Relaxed crystal structures

Ca2Al3Si4 (Cmc21), relaxed in r2SCAN:
{"group": "Cmc2_1", "cell": {"a": 5.744, "b": 14.848, "c": 7.879}, "sites": [["Ca", "4a", 0, 0.1384, 0], ["Ca", "4a", 0, 0.3527, 0.1833], ["Al", "4a", 0, 0.0696, 0.5961], ["Al", "4a", 0, 0.2551, 0.558], ["Al", "4a", 0, 0.445, 0.5379], ["Si", "8b", 0.2155, 0.3112, 0.8281], ["Si", "8b", 0.2343, 0.0255, 0.3135]]}

Ca3Al2Si4 (P-62m), relaxed in r2SCAN:
{"group": "P-62m", "cell": {"a": 7.156, "c": 4.378}, "sites": [["Ca", "3f", 0.6753, 0, 0], ["Al", "2d", "1/3", "2/3", 0.5], ["Si", "1b", 0, 0, 0.5], ["Si", "3g", 0.3262, 0, 0.5]]}

Y3Cu2Si4 (P-62m), relaxed in r2SCAN:
{"group": "P-62m", "cell": {"a": 6.915, "c": 4.071}, "sites": [["Y", "3f", 0.6708, 0, 0], ["Cu", "2d", "1/3", "2/3", 0.5], ["Si", "1b", 0, 0, 0.5], ["Si", "3g", 0.3405, 0, 0.5]]}

Ca3Ga2Si4 (P-62m), relaxed in r2SCAN:
{"group": "P-62m", "cell": {"a": 7.059, "c": 4.371}, "sites": [["Ca", "3f", 0.6706, 0, 0], ["Ga", "2d", "1/3", "2/3", 0.5], ["Si", "1b", 0, 0, 0.5], ["Si", "3g", 0.3287, 0, 0.5]]}

Ni3Al2Si4 (P-3m1), relaxed in r2SCAN:
{"group": "P-3m1", "cell": {"a": 3.832, "c": 9.479}, "sites": [["Ni", "1a", 0, 0, 0], ["Ni", "2d", "1/3", "2/3", 0.6593], ["Al", "2c", 0, 0, 0.2509], ["Si", "2d", "1/3", "2/3", 0.9129], ["Si", "2d", "1/3", "2/3", 0.4171]]}

Ni3Be2Si4 (P-3m1), relaxed in r2SCAN:
{"group": "P-3m1", "cell": {"a": 3.731, "c": 9.067}, "sites": [["Ni", "1a", 0, 0, 0], ["Ni", "2d", "1/3", "2/3", 0.6645], ["Be", "2c", 0, 0, 0.2515], ["Si", "2d", "1/3", "2/3", 0.9123], ["Si", "2d", "1/3", "2/3", 0.4093]]}

Ni3Be2Si4 (I4/mmm), relaxed in r2SCAN:
{"group": "I4/mmm", "cell": {"a": 3.786, "c": 15.291}, "sites": [["Ni", "2a", 0, 0, 0], ["Ni", "4e", 0, 0, 0.331], ["Be", "4d", 0, 0.5, 0.25], ["Si", "8g", 0, 0.5, 0.0893]]}

Ni3Be2Si4 (I-4m2), relaxed in r2SCAN:
{"group": "I-4m2", "cell": {"a": 3.739, "c": 15.654}, "sites": [["Ni", "2a", 0, 0, 0], ["Ni", "4e", 0, 0, 0.3335], ["Be", "4f", 0, 0.5, 0.0829], ["Si", "2d", 0, 0.5, 0.75], ["Si", "2c", 0, 0.5, 0.25], ["Si", "4f", 0, 0.5, 0.5801]]}

Ni3Zn2Si4 (P-3m1), relaxed in r2SCAN:
{"group": "P-3m1", "cell": {"a": 3.835, "c": 9.483}, "sites": [["Ni", "1a", 0, 0, 0], ["Ni", "2d", "1/3", "2/3", 0.6573], ["Zn", "2c", 0, 0, 0.2498], ["Si", "2d", "1/3", "2/3", 0.9165], ["Si", "2d", "1/3", "2/3", 0.4174]]}

Ni3Be2Si4 (Pnnm), relaxed in r2SCAN:
{"group": "Pnnm", "cell": {"a": 5.327, "b": 11.161, "c": 3.681}, "sites": [["Ni", "2a", 0, 0, 0], ["Ni", "4g", 0.0052, 0.3344, 0], ["Be", "4g", 0.2484, 0.1672, 0], ["Si", "4g", 0.7559, 0.1714, 0], ["Si", "4g", 0.2488, 0.5043, 0]]}

Co3Al2Si4 (P-3m1), relaxed in r2SCAN:
{"group": "P-3m1", "cell": {"a": 3.82, "c": 9.392}, "sites": [["Co", "1a", 0, 0, 0], ["Co", "2d", "1/3", "2/3", 0.6602], ["Al", "2c", 0, 0, 0.249], ["Si", "2d", "1/3", "2/3", 0.9183], ["Si", "2d", "1/3", "2/3", 0.4177]]}

Ni3Be2Si4 (P-3m1), relaxed in r2SCAN:
{"group": "P-3m1", "cell": {"a": 7.437, "c": 4.519}, "sites": [["Be", "1a", 0, 0, 0], ["Be", "3e", 0.5, 0, 0], ["Ni", "6i", 0.1681, 0.3362, 0.1521], ["Si", "6i", 0.1687, 0.3374, 0.652], ["Si", "2d", "1/3", "2/3", 0.3486]]}

Y3Be2Si4 (P-62m), relaxed in r2SCAN:
{"group": "P-62m", "cell": {"a": 6.726, "c": 4.09}, "sites": [["Y", "3f", 0.6663, 0, 0], ["Be", "2d", "1/3", "2/3", 0.5], ["Si", "1b", 0, 0, 0.5], ["Si", "3g", 0.3459, 0, 0.5]]}

Li2Ni3Si4 (P-3m1), relaxed in r2SCAN:
{"group": "P-3m1", "cell": {"a": 3.814, "c": 9.394}, "sites": [["Ni", "1a", 0, 0, 0], ["Ni", "2d", "1/3", "2/3", 0.662], ["Li", "2c", 0, 0, 0.247], ["Si", "2d", "1/3", "2/3", 0.9215], ["Si", "2d", "1/3", "2/3", 0.4208]]}
